Relaxed crystal structures

SrSiO3 (C2/c), relaxed in HSE06:
{"group": "C2/c", "cell": {"a": 12.371, "b": 7.168, "c": 10.898, "beta": 111.63}, "sites": [["Sr", "4c", 0.25, 0.25, 0], ["Sr", "8f", 0.0873, 0.2392, 0.4991], ["Si", "4e", 0, 0.8306, 0.25], ["Si", "8f", 0.1236, 0.4581, 0.2463], ["O", "4e", 0, 0.369, 0.25], ["O", "8f", 0.0471, 0.0664, 0.8889], ["O", "8f", 0.1063, 0.311, 0.7481], ["O", "8f", 0.1272, 0.4078, 0.1057], ["O", "8f", 0.2217, 0.4063, 0.3846]]}

AlGeO3 (P-31m), relaxed in HSE06:
{"group": "P-31m", "cell": {"a": 4.817, "c": 5.794}, "sites": [["Al", "2c", "1/3", "2/3", 0], ["Ge", "2e", 0, 0, 0.2911], ["O", "6k", 0.344, 0, 0.1794]]}
